Relaxed structures: Cmcm CaPtO3(110) on Pm-3m CsBr(110)

2 cells of CaPtO3(110) on 3 of CsBr(110), with [001] along [1-11]; the film is strained by +1.2% and +0.5% in the plane and −0.2% along its normal. The learned potential PET-MAD placed the film on the substrate, for up to three pairs of terminations. DFT then relaxed up to 6 Å on each side of the interface, with the rest of the substrate held and the rest of the film rigid, and the same atoms of each slab alone.

The interface (18 Br, 32 Ca, 18 Cs, 96 O and 32 Pt atoms), relaxed in r2SCAN+rVV10:
196
Lattice="4.2709 6.04 0 -8.5418 6.04 0 0 0 56" pbc="T T F"
Cs -4.271 3.019 7.442
Cs 0 3.019 7.442
Br -6.407 6.035 7.429
Br -2.136 6.035 7.429
Br 2.135 6.035 7.429
Cs -4.271 9.059 7.442
Br -2.144 3.018 10.447
Br 2.127 3.018 10.447
Br -2.144 9.058 10.447
Cs -8.531 6.049 10.453
Cs -4.26 6.049 10.453
Cs 0.011 6.049 10.453
Cs -4.271 3.02 13.482
Cs 0 3.02 13.482
Br -6.406 6.04 13.482
Br -2.135 6.04 13.482
Br 2.135 6.04 13.482
Cs -4.271 9.06 13.482
Cs 0 0 16.502
Br -2.135 3.02 16.502
Br 2.135 3.02 16.502
Cs -4.271 6.04 16.502
Cs 0 6.04 16.502
Br -2.135 9.06 16.502
Cs -0.05 2.964 19.365
Br 2.145 5.893 19.533
Br -2.126 6.08 19.486
Cs -4.255 3.076 19.578
Cs -4.149 9.101 19.701
Br -6.324 6.145 19.762
Br -1.976 2.912 22.256
Cs -0.087 6.043 22.454
Br -2.172 8.865 22.844
Cs -7.799 6.887 23.06
Cs -4.094 5.606 23.374
Br 2.426 3.996 24.051
O -0.677 5.098 25.334
O -2.561 2.282 25.445
O -6.814 5.308 25.412
O -4.79 7.82 25.539
Ca -2.817 8.984 25.734
Ca 1.512 6.026 25.881
O 0.883 1.853 26.013
O -3.384 4.891 26.126
Pt -6.054 9.07 26.431
Pt -3.887 3.01 26.577
Pt -8.136 6.032 26.562
Pt -1.77 6.002 26.571
Ca -0.795 3.08 26.833
O -4.401 10.146 26.831
O -0.134 7.126 26.885
Ca -5.095 6.126 27.015
O 1.182 4.332 27.55
O 2.951 6.8 27.585
O -3.059 7.319 27.625
O -1.344 9.815 27.596
O -5.825 8.39 28.319
O -3.336 2.939 28.475
O -1.545 5.447 28.459
O -7.599 5.932 28.466
Ca 0.727 6.482 28.831
Ca -3.551 9.468 28.774
O -0.154 2.567 29.112
O -4.425 5.596 29.195
Pt 1.551 3.615 29.438
Pt -0.601 0.618 29.484
Pt -4.884 3.647 29.498
Pt -2.728 6.664 29.505
O 3.249 4.681 29.727
O -1.028 7.722 29.754
Ca -1.806 3.74 30.177
Ca -6.088 6.787 30.188
O 0.371 4.876 30.567
O 2.089 7.372 30.584
O -3.926 7.922 30.592
O -2.195 10.391 30.59
O 0.193 0.477 31.36
O 1.928 2.923 31.358
O -4.078 3.497 31.36
O -2.343 5.943 31.358
Ca -0.124 7.075 31.722
Ca -4.395 10.095 31.722
O -0.951 3.134 32.216
O -5.222 6.154 32.216
Pt -1.384 1.173 32.462
Pt -5.655 4.193 32.462
Pt 0.753 4.193 32.462
Pt -3.518 7.213 32.462
O 2.456 5.251 32.709
O -1.815 8.271 32.709
Ca -2.643 4.33 33.203
Ca -6.914 7.35 33.203
O -0.422 5.462 33.564
O 1.309 7.91 33.563
O -4.693 8.482 33.564
O -2.962 10.93 33.563
O -0.596 1.034 34.347
O 1.139 3.481 34.346
O -4.867 4.054 34.347
O -3.132 6.501 34.346
Ca -0.913 7.633 34.71
Ca -5.184 10.653 34.71
O -1.74 3.692 35.204
O -6.011 6.712 35.204
Pt -2.173 1.731 35.45
Pt -6.444 4.751 35.45
Pt -0.036 4.751 35.45
Pt -4.307 7.771 35.45
O 1.667 5.809 35.697
O -2.604 8.829 35.697
Ca 0.839 1.868 36.191
Ca -3.432 4.888 36.191
O -1.211 6.02 36.552
O 0.52 8.467 36.55
O -5.482 9.04 36.552
O -3.751 11.487 36.55
O -1.385 1.593 37.335
O 0.35 4.039 37.334
O -5.656 4.612 37.335
O -3.921 7.059 37.334
Ca 2.569 5.171 37.697
Ca -1.702 8.191 37.697
O -2.529 4.25 38.191
O -6.8 7.27 38.191
Pt -2.962 2.289 38.437
Pt -7.233 5.309 38.437
Pt -0.825 5.309 38.438
Pt -5.096 8.329 38.438
O 0.878 6.367 38.684
O -3.393 9.387 38.684
Ca 0.05 2.425 39.179
Ca -4.221 5.446 39.179
O 2.271 3.558 39.54
O 4.002 6.005 39.538
O -2 6.578 39.54
O -0.269 9.025 39.538
O -2.175 2.15 40.323
O -0.439 4.597 40.322
O -6.445 5.17 40.323
O -4.71 7.617 40.322
Ca 1.78 5.729 40.685
Ca -2.491 8.749 40.685
O 0.953 1.788 41.179
O -3.318 4.808 41.179
Pt -3.751 2.847 41.425
Pt -8.022 5.867 41.425
Pt -1.615 5.867 41.425
Pt -5.885 8.887 41.425
O 0.089 6.925 41.672
O -4.182 9.945 41.672
Ca -0.739 2.983 42.166
Ca -5.01 6.003 42.166
O 1.482 4.116 42.528
O 3.213 6.563 42.526
O -2.789 7.136 42.528
O -1.058 9.583 42.526
O -2.964 2.708 43.311
O -1.228 5.155 43.309
O -7.234 5.728 43.311
O -5.499 8.175 43.309
Ca 0.928 6.331 43.732
Ca -3.342 9.351 43.732
O 0.166 2.341 44.145
O -4.105 5.361 44.145
Pt -0.275 0.386 44.417
Pt -4.546 3.406 44.417
Pt 1.863 3.406 44.417
Pt -2.408 6.426 44.417
O -0.728 7.503 44.777
O -4.999 10.523 44.777
Ca -1.609 3.591 45.079
Ca -5.88 6.611 45.079
O 0.647 4.629 45.431
O 2.438 7.167 45.433
O -3.624 7.649 45.431
O -1.833 10.187 45.433
O -3.871 3.323 46.337
O -2.105 5.817 46.338
O -8.142 6.343 46.337
O -6.375 8.837 46.338
O -0.798 3.024 47.071
O -5.069 6.044 47.071
Ca -0.147 7.094 47.113
Ca -4.417 10.114 47.113
Pt -1.353 1.104 47.362
Pt -5.624 4.124 47.362
Pt 0.827 4.187 47.359
Pt -3.444 7.207 47.359
O 2.391 5.298 47.811
O -1.88 8.319 47.811
Ca -2.405 4.16 48.098
Ca -6.676 7.18 48.098
O -0.315 5.149 48.517
O 1.63 7.903 48.52
O -4.586 8.169 48.517
O -2.641 10.923 48.52

The strained slab of Cmcm CaPtO3(110) alone (32 Ca, 96 O and 32 Pt atoms), relaxed in r2SCAN+rVV10:
160
Lattice="4.2709 6.04 0 -8.5418 6.04 0 0 0 38.4" pbc="T T F"
O -2.528 2.186 7.691
O -0.585 4.934 7.691
O -6.799 5.206 7.691
O -4.856 7.954 7.691
Ca 1.524 5.912 8.081
Ca -2.747 8.932 8.081
O 0.964 1.777 8.35
O -3.307 4.797 8.351
Pt -3.833 2.939 8.812
Pt -1.73 5.913 8.812
Pt -8.104 5.959 8.812
Pt -6.001 8.933 8.812
Ca -0.753 2.991 9.074
Ca -5.024 6.011 9.074
O -0.091 7.053 9.103
O -4.362 10.073 9.103
O 1.207 4.273 9.821
O 2.963 6.756 9.819
O -3.064 7.293 9.821
O -1.308 9.776 9.819
O -3.328 2.907 10.725
O -1.533 5.445 10.724
O -7.599 5.927 10.725
O -5.804 8.465 10.724
Ca 0.734 6.469 11.074
Ca -3.537 9.489 11.074
O -0.155 2.567 11.376
O -4.426 5.587 11.376
Pt -0.607 0.62 11.735
Pt -4.878 3.64 11.735
Pt 1.53 3.641 11.735
Pt -2.74 6.661 11.735
O 3.235 4.699 12
O -1.036 7.719 12
Ca -1.812 3.739 12.423
Ca -6.083 6.759 12.424
O 0.331 4.9 12.837
O 2.079 7.377 12.836
O -3.94 7.92 12.837
O -2.192 10.397 12.836
O 0.177 0.489 13.614
O 1.913 2.936 13.613
O -4.094 3.51 13.614
O -2.358 5.956 13.613
Ca -0.139 7.088 13.976
Ca -4.41 10.108 13.976
O -0.966 3.147 14.47
O -5.237 6.167 14.47
Pt -1.4 1.186 14.716
Pt -5.671 4.206 14.716
Pt 0.737 4.206 14.717
Pt -3.534 7.226 14.717
O 2.44 5.264 14.963
O -1.831 8.284 14.963
Ca -2.659 4.343 15.458
Ca -6.93 7.362 15.458
O -0.437 5.475 15.819
O 1.294 7.922 15.817
O -4.708 8.495 15.819
O -2.977 10.942 15.817
O -0.612 1.047 16.602
O 1.123 3.494 16.601
O -4.883 4.067 16.602
O -3.147 6.514 16.601
Ca -0.928 7.646 16.964
Ca -5.199 10.666 16.964
O -1.755 3.705 17.458
O -6.026 6.725 17.458
Pt -2.189 1.744 17.704
Pt -6.46 4.764 17.704
Pt -0.052 4.764 17.704
Pt -4.323 7.784 17.704
O 1.651 5.822 17.951
O -2.62 8.842 17.951
Ca 0.823 1.881 18.445
Ca -3.448 4.901 18.445
O -1.226 6.033 18.806
O 0.505 8.48 18.805
O -5.497 9.053 18.806
O -3.766 11.5 18.805
O -1.401 1.605 19.59
O 0.334 4.052 19.588
O -5.672 4.625 19.59
O -3.936 7.072 19.588
Ca 2.554 5.184 19.952
Ca -1.717 8.204 19.952
O -2.544 4.263 20.446
O -6.815 7.283 20.446
Pt -2.978 2.302 20.692
Pt -7.249 5.322 20.692
Pt -0.841 5.322 20.692
Pt -5.112 8.342 20.692
O 0.862 6.38 20.939
O -3.409 9.4 20.939
Ca 0.034 2.438 21.433
Ca -4.237 5.458 21.433
O 2.256 3.571 21.794
O 3.987 6.018 21.793
O -2.015 6.591 21.794
O -0.284 9.038 21.793
O -2.19 2.163 22.577
O -0.455 4.61 22.576
O -6.461 5.183 22.577
O -4.725 7.63 22.576
Ca 1.764 5.742 22.939
Ca -2.506 8.762 22.939
O 0.937 1.801 23.433
O -3.333 4.821 23.433
Pt -3.767 2.86 23.679
Pt -8.038 5.88 23.679
Pt -1.63 5.88 23.68
Pt -5.901 8.899 23.68
O 0.073 6.938 23.926
O -4.198 9.958 23.926
Ca -0.755 2.996 24.421
Ca -5.026 6.016 24.421
O 1.466 4.129 24.782
O 3.197 6.576 24.78
O -2.804 7.149 24.782
O -1.073 9.596 24.78
O -2.979 2.721 25.565
O -1.244 5.168 25.564
O -7.25 5.741 25.565
O -5.514 8.188 25.564
Ca 0.913 6.343 25.987
Ca -3.358 9.364 25.987
O 0.15 2.354 26.4
O -4.12 5.374 26.4
Pt -0.291 0.399 26.671
Pt -4.562 3.419 26.671
Pt 1.847 3.419 26.671
Pt -2.424 6.439 26.671
O -0.744 7.516 27.031
O -5.015 10.536 27.031
Ca -1.625 3.604 27.333
Ca -5.896 6.624 27.333
O 0.632 4.642 27.686
O 2.423 7.18 27.687
O -3.639 7.662 27.686
O -1.848 10.2 27.687
O -3.886 3.336 28.592
O -2.12 5.83 28.592
O -8.157 6.356 28.592
O -6.391 8.85 28.592
O -0.814 3.037 29.325
O -5.085 6.057 29.325
Ca -0.162 7.107 29.368
Ca -4.433 10.127 29.368
Pt -1.369 1.117 29.616
Pt -5.64 4.137 29.616
Pt 0.811 4.2 29.613
Pt -3.459 7.22 29.613
O 2.376 5.311 30.065
O -1.895 8.331 30.065
Ca -2.421 4.173 30.352
Ca -6.692 7.193 30.352
O -0.331 5.162 30.771
O 1.614 7.916 30.775
O -4.601 8.182 30.771
O -2.657 10.936 30.775

The interface (18 Br, 32 Ca, 18 Cs, 96 O and 32 Pt atoms), relaxed in r2SCAN+rVV10:
196
Lattice="4.2709 6.04 0 -8.5418 6.04 0 0 0 56" pbc="T T F"
Cs -4.271 3.019 7.036
Cs 0 3.019 7.036
Br -6.407 6.035 7.023
Br -2.136 6.035 7.023
Br 2.135 6.035 7.023
Cs -4.271 9.059 7.036
Br -2.144 3.018 10.04
Br 2.127 3.018 10.04
Cs -8.531 6.049 10.046
Cs -4.26 6.049 10.046
Cs 0.011 6.049 10.046
Br -2.144 9.058 10.04
Cs -4.271 3.02 13.076
Cs 0 3.02 13.076
Br -6.406 6.04 13.076
Br -2.135 6.04 13.076
Br 2.135 6.04 13.076
Cs -4.271 9.06 13.076
Cs 0 0 16.096
Br -2.135 3.02 16.096
Br 2.135 3.02 16.096
Cs -4.271 6.04 16.096
Cs 0 6.04 16.096
Br -2.135 9.06 16.096
Cs 0.025 3.109 19.008
Br 2.153 6.125 19.005
Br -6.364 6.059 19.171
Cs -4.298 9.059 19.154
Br -2.206 6.006 19.327
Cs -0.034 9.008 19.399
Cs -0.04 0.096 21.91
Br 1.845 3.434 22.068
Br -2.254 9.227 22.432
Cs -0.95 5.44 22.677
Br -2.67 2.155 22.804
Cs -4.771 6.777 23.037
O 0.178 0.922 24.752
O -4.316 4.405 24.897
Ca 2.201 6.85 25.252
Ca -2.144 9.697 25.264
O 0.148 5.845 25.388
O -4.218 8.743 25.387
O 1.693 2.996 26.048
O -2.528 6.125 26.028
Pt -3.166 4.226 26.386
Pt -7.439 7.104 26.383
Pt -5.186 10.021 26.444
Pt -0.855 7.088 26.454
O 0.858 8.267 26.515
O -3.429 11.158 26.528
Ca 0.143 4.281 27.057
Ca -4.16 7.295 27.106
O 2.263 5.49 27.485
O -1.998 8.529 27.498
O -0.212 1.942 27.583
O -4.485 5.003 27.628
O -2.075 4.124 28.265
O -0.362 6.664 28.339
O -6.376 7.13 28.266
O -4.662 9.644 28.333
Ca 1.857 7.72 28.549
Ca -2.424 10.722 28.549
O 1.028 3.768 29.128
O -3.228 6.797 29.151
Pt 0.61 1.803 29.399
Pt -3.643 4.83 29.408
Pt 2.713 4.847 29.387
Pt -1.548 7.879 29.398
O 0.183 8.915 29.613
O -4.099 11.923 29.611
Ca -0.666 4.935 30.109
Ca -4.95 7.956 30.118
O -0.979 2.505 30.492
O -5.242 5.523 30.491
O 1.544 6.107 30.481
O -2.73 9.128 30.486
O -2.867 4.696 31.259
O -1.132 7.142 31.257
O -7.138 7.715 31.259
O -5.403 10.162 31.257
Ca 1.087 8.274 31.621
Ca -3.184 11.294 31.621
O 0.26 4.333 32.115
O -4.011 7.353 32.115
Pt -0.173 2.372 32.361
Pt -4.444 5.392 32.361
Pt 1.964 5.392 32.361
Pt -2.307 8.412 32.361
O 3.667 6.45 32.608
O -0.604 9.47 32.608
Ca -1.432 5.529 33.102
Ca -5.703 8.549 33.102
O -1.751 3.068 33.462
O -6.022 6.088 33.462
O 0.789 6.661 33.463
O -3.482 9.681 33.463
O 0.615 2.233 34.246
O 2.35 4.68 34.245
O -3.656 5.253 34.246
O -1.921 7.7 34.245
Ca 0.298 8.832 34.608
Ca -3.973 11.852 34.608
O -0.529 4.891 35.103
O -4.8 7.911 35.103
Pt -0.962 2.93 35.349
Pt -5.233 5.95 35.349
Pt 1.175 5.95 35.349
Pt -3.096 8.97 35.349
O 2.878 7.008 35.596
O -1.393 10.028 35.596
Ca 2.05 3.067 36.09
Ca -2.221 6.087 36.09
O -2.54 3.626 36.449
O -6.811 6.646 36.449
O 0 7.219 36.451
O -4.271 10.239 36.451
O -0.174 2.791 37.234
O 1.561 5.238 37.233
O -4.445 5.811 37.234
O -2.71 8.258 37.233
Ca 3.78 6.37 37.596
Ca -0.491 9.39 37.596
O -1.318 5.449 38.09
O -5.589 8.469 38.09
Pt -1.751 3.488 38.336
Pt -6.022 6.508 38.336
Pt 0.386 6.508 38.337
Pt -3.885 9.528 38.337
O 2.089 7.566 38.583
O -2.182 10.586 38.583
Ca 1.26 3.624 39.078
Ca -3.01 6.644 39.078
O -3.329 4.184 39.437
O -7.6 7.204 39.437
O -0.789 7.777 39.439
O -5.06 10.797 39.439
O -0.964 3.349 40.222
O 0.772 5.796 40.22
O -5.234 6.369 40.222
O -3.499 8.816 40.22
Ca 2.991 6.928 40.584
Ca -1.28 9.948 40.584
O -2.107 6.007 41.078
O -6.378 9.027 41.078
Pt -2.54 4.046 41.324
Pt -6.811 7.066 41.324
Pt -0.404 7.066 41.324
Pt -4.675 10.086 41.324
O 1.3 8.124 41.571
O -2.971 11.144 41.571
Ca 0.471 4.182 42.065
Ca -3.799 7.202 42.065
O 0.153 1.722 42.425
O -4.118 4.742 42.425
O 2.693 5.315 42.426
O -1.578 8.335 42.426
O -1.753 3.907 43.209
O -0.017 6.354 43.208
O -6.024 6.927 43.209
O -4.288 9.374 43.208
Ca -2.064 1.491 43.603
Ca -6.335 4.511 43.603
O 1.368 3.543 44.072
O -2.903 6.563 44.072
Pt 0.917 1.591 44.293
Pt -3.354 4.611 44.293
Pt 3.086 4.592 44.301
Pt -1.185 7.612 44.301
O 0.491 8.692 44.567
O -3.78 11.712 44.567
Ca -0.337 4.737 45.087
Ca -4.608 7.757 45.087
O -0.655 2.314 45.422
O -4.926 5.334 45.422
O 1.887 5.826 45.351
O -2.384 8.846 45.351
O -2.551 4.474 46.137
O -6.822 7.494 46.137
O -0.771 7.002 46.212
O -5.042 10.022 46.212
Ca -2.973 2.166 46.693
Ca -7.244 5.186 46.693
O 0.596 4.298 47.155
O -3.675 7.318 47.155
Pt 0.365 2.316 47.317
Pt -3.906 5.336 47.317
Pt 2.315 5.468 47.261
Pt -1.955 8.488 47.261
O -0.284 0.421 47.677
O -4.555 3.441 47.677
Ca -0.798 5.749 48.25
Ca -5.069 8.769 48.25
O 1.285 6.637 48.372
O -2.986 9.657 48.372
O 1.338 2.448 48.926
O -2.933 5.468 48.926

The strained slab of Cmcm CaPtO3(110) alone (32 Ca, 96 O and 32 Pt atoms), relaxed in r2SCAN+rVV10:
160
Lattice="4.2709 6.04 0 -8.5418 6.04 0 0 0 38.4" pbc="T T F"
O 0.131 1.054 7.17
O -4.14 4.075 7.17
O 0.188 5.837 7.738
O -4.083 8.857 7.739
Ca 2.272 6.741 7.798
Ca -1.999 9.761 7.798
O 1.769 3.045 8.414
O -2.502 6.065 8.414
Pt -3.119 4.158 8.742
Pt -7.39 7.178 8.742
Pt -0.829 7.043 8.81
Pt -5.1 10.063 8.81
O 0.903 8.202 8.902
O -3.368 11.222 8.902
Ca 0.146 4.268 9.389
Ca -4.125 7.288 9.389
O 2.285 5.505 9.845
O -1.986 8.525 9.845
O -0.206 1.96 9.943
O -4.477 4.98 9.943
O -2.084 4.144 10.637
O -6.355 7.164 10.638
O -0.364 6.666 10.714
O -4.635 9.686 10.714
Ca 1.859 7.74 10.952
Ca -2.412 10.76 10.952
O 1.033 3.793 11.477
O -3.238 6.813 11.477
Pt 0.614 1.831 11.758
Pt -3.657 4.851 11.758
Pt 2.715 4.873 11.75
Pt -1.556 7.893 11.75
O 0.17 8.935 11.976
O -4.101 11.955 11.976
Ca -0.67 4.957 12.457
Ca -4.941 7.977 12.457
O -0.984 2.53 12.847
O -5.255 5.55 12.847
O 1.533 6.131 12.84
O -2.738 9.151 12.84
O -2.879 4.724 13.616
O -1.144 7.171 13.615
O -7.15 7.744 13.616
O -5.415 10.191 13.615
Ca -3.195 2.263 13.978
Ca -7.466 5.283 13.978
O 0.248 4.361 14.473
O -4.023 7.381 14.473
Pt -0.185 2.4 14.718
Pt -4.456 5.42 14.718
Pt 1.952 5.42 14.719
Pt -2.319 8.44 14.719
O -0.616 0.439 14.965
O -4.887 3.459 14.965
Ca -1.444 5.557 15.46
Ca -5.715 8.577 15.46
O -1.763 3.097 15.819
O -6.033 6.117 15.819
O 0.777 6.689 15.821
O -3.494 9.709 15.821
O 0.603 2.262 16.604
O 2.338 4.709 16.603
O -3.668 5.282 16.604
O -1.933 7.729 16.603
Ca -3.985 2.821 16.966
Ca -8.255 5.841 16.966
O -0.541 4.919 17.46
O -4.812 7.939 17.46
Pt -0.974 2.958 17.706
Pt -5.245 5.978 17.706
Pt 1.163 5.978 17.706
Pt -3.108 8.998 17.706
O -1.405 0.997 17.953
O -5.676 4.017 17.953
Ca 2.038 3.095 18.447
Ca -2.233 6.115 18.447
O -2.552 3.655 18.807
O -6.822 6.675 18.807
O -0.012 7.247 18.808
O -4.283 10.267 18.808
O -0.186 2.82 19.592
O 1.549 5.267 19.59
O -4.457 5.84 19.592
O -2.722 8.287 19.59
Ca -0.503 0.359 19.954
Ca -4.774 3.379 19.954
O -1.33 5.477 20.448
O -5.601 8.497 20.448
Pt -1.763 3.516 20.694
Pt -6.034 6.536 20.694
Pt 0.374 6.536 20.694
Pt -3.897 9.556 20.694
O -2.194 1.555 20.941
O -6.465 4.575 20.941
Ca 1.249 3.653 21.435
Ca -3.022 6.673 21.435
O -3.341 4.213 21.795
O -7.612 7.233 21.795
O -0.801 7.805 21.796
O -5.072 10.825 21.796
O -0.976 3.378 22.579
O 0.76 5.825 22.578
O -5.246 6.398 22.579
O -3.511 8.845 22.578
Ca -1.292 0.917 22.942
Ca -5.563 3.937 22.942
O -2.119 6.035 23.436
O -6.39 9.055 23.436
Pt -2.552 4.074 23.681
Pt -6.823 7.094 23.681
Pt -0.416 7.094 23.682
Pt -4.686 10.114 23.682
O -2.983 2.113 23.928
O -7.254 5.133 23.928
Ca 0.46 4.211 24.423
Ca -3.811 7.231 24.423
O 0.141 1.751 24.782
O -4.13 4.771 24.782
O 2.681 5.343 24.784
O -1.59 8.363 24.784
O -1.765 3.936 25.567
O -0.029 6.383 25.566
O -6.035 6.956 25.567
O -4.3 9.403 25.566
Ca -2.076 1.52 25.961
Ca -6.347 4.54 25.961
O 1.356 3.572 26.43
O -2.915 6.592 26.43
Pt 0.905 1.62 26.651
Pt -3.366 4.64 26.651
Pt 3.074 4.621 26.659
Pt -1.197 7.641 26.659
O 0.479 8.72 26.925
O -3.792 11.74 26.925
Ca -0.349 4.766 27.444
Ca -4.62 7.785 27.444
O 1.875 5.854 27.708
O -2.396 8.874 27.708
O -0.667 2.342 27.779
O -4.938 5.362 27.779
O -2.563 4.502 28.495
O -6.834 7.522 28.495
O -0.783 7.03 28.57
O -5.054 10.05 28.57
Ca -2.985 2.195 29.05
Ca -7.255 5.215 29.05
O 0.584 4.326 29.513
O -3.687 7.346 29.513
Pt 2.304 5.497 29.618
Pt -1.967 8.517 29.618
Pt 0.353 2.345 29.674
Pt -3.917 5.365 29.674
O -0.296 0.45 30.034
O -4.567 3.47 30.034
Ca -0.81 5.778 30.608
Ca -5.08 8.798 30.608
O 1.273 6.666 30.73
O -2.998 9.686 30.73
O 1.326 2.476 31.284
O -2.945 5.496 31.284
